Relaxed structures: F-43m GaSb(110) on Fm-3m PbS(110)

1 cell of GaSb(110) on 1 of PbS(110), with [1-10] along [1-10]; the film is strained by −2.7% and −2.7% in the plane and +1.8% along its normal. The learned potential PET-MAD placed the film on the substrate, for up to three pairs of terminations. DFT then relaxed up to 6 Å on each side of the interface, with the rest of the substrate held and the rest of the film rigid, and the same atoms of each slab alone.

The interface (11 Ga, 11 Pb, 11 S and 11 Sb atoms), relaxed in r2SCAN+rVV10:
44
Lattice="4.2033 0 0 0 5.9444 0 0 0 60.48" pbc="T T F"
Pb 0.002 0.223 7.487
S 4.201 2.885 7.562
S 2.102 0.034 9.336
Pb 2.099 3.016 9.404
Pb 4.202 0.081 11.707
S 0.002 2.871 11.735
S 2.102 0 13.73
Pb 2.102 2.972 13.73
Pb 0 0 15.831
S 0 2.972 15.831
S 2.102 0 17.933
Pb 2.102 2.972 17.933
Pb 0 0 20.035
S 0 2.972 20.035
S 2.102 0 22.136
Pb 2.102 2.972 22.136
Pb 4.203 5.927 24.224
S 0 2.991 24.274
S 2.102 5.943 26.291
Pb 2.1 2.951 26.409
Pb 0 5.901 28.341
S 4.203 3.138 28.51
Sb 2.101 0.753 30.685
Ga 0 2.357 30.738
Sb 0 3.855 32.902
Ga 2.102 5.384 32.933
Sb 2.101 0.868 35.123
Ga 0 2.393 35.095
Sb 0 3.831 37.304
Ga 2.102 5.36 37.304
Sb 2.101 0.858 39.502
Ga 0 2.388 39.503
Sb 0 3.831 41.701
Ga 2.102 5.36 41.702
Sb 2.101 0.858 43.9
Ga 0 2.388 43.9
Sb 0 3.831 46.099
Ga 2.102 5.36 46.099
Sb 2.102 0.835 48.32
Ga 0.001 2.372 48.272
Sb 4.201 3.841 50.443
Ga 2.102 5.396 50.604
Ga 4.198 1.918 52.19
Sb 2.096 0.627 52.997

The strained slab of F-43m GaSb(110) alone (11 Ga and 11 Sb atoms), relaxed in r2SCAN+rVV10:
22
Lattice="4.2033 0 0 0 5.9444 0 0 0 35.84" pbc="T T F"
Sb 2.098 0.611 6.609
Ga 4.199 1.91 7.413
Ga 2.1 5.388 9.012
Sb 4.202 3.832 9.168
Sb 2.1 0.825 11.289
Ga 4.202 2.362 11.353
Sb 4.202 3.823 13.523
Ga 2.101 5.352 13.523
Sb 2.1 0.851 15.721
Ga 4.202 2.38 15.722
Sb 4.202 3.823 17.92
Ga 2.101 5.352 17.92
Sb 2.1 0.851 20.119
Ga 4.202 2.38 20.119
Sb 4.202 3.823 22.318
Ga 2.101 5.352 22.318
Sb 2.101 0.827 24.539
Ga 0 2.364 24.49
Sb 4.2 3.834 26.662
Ga 2.1 5.388 26.823
Ga 4.197 1.911 28.408
Sb 2.095 0.619 29.216
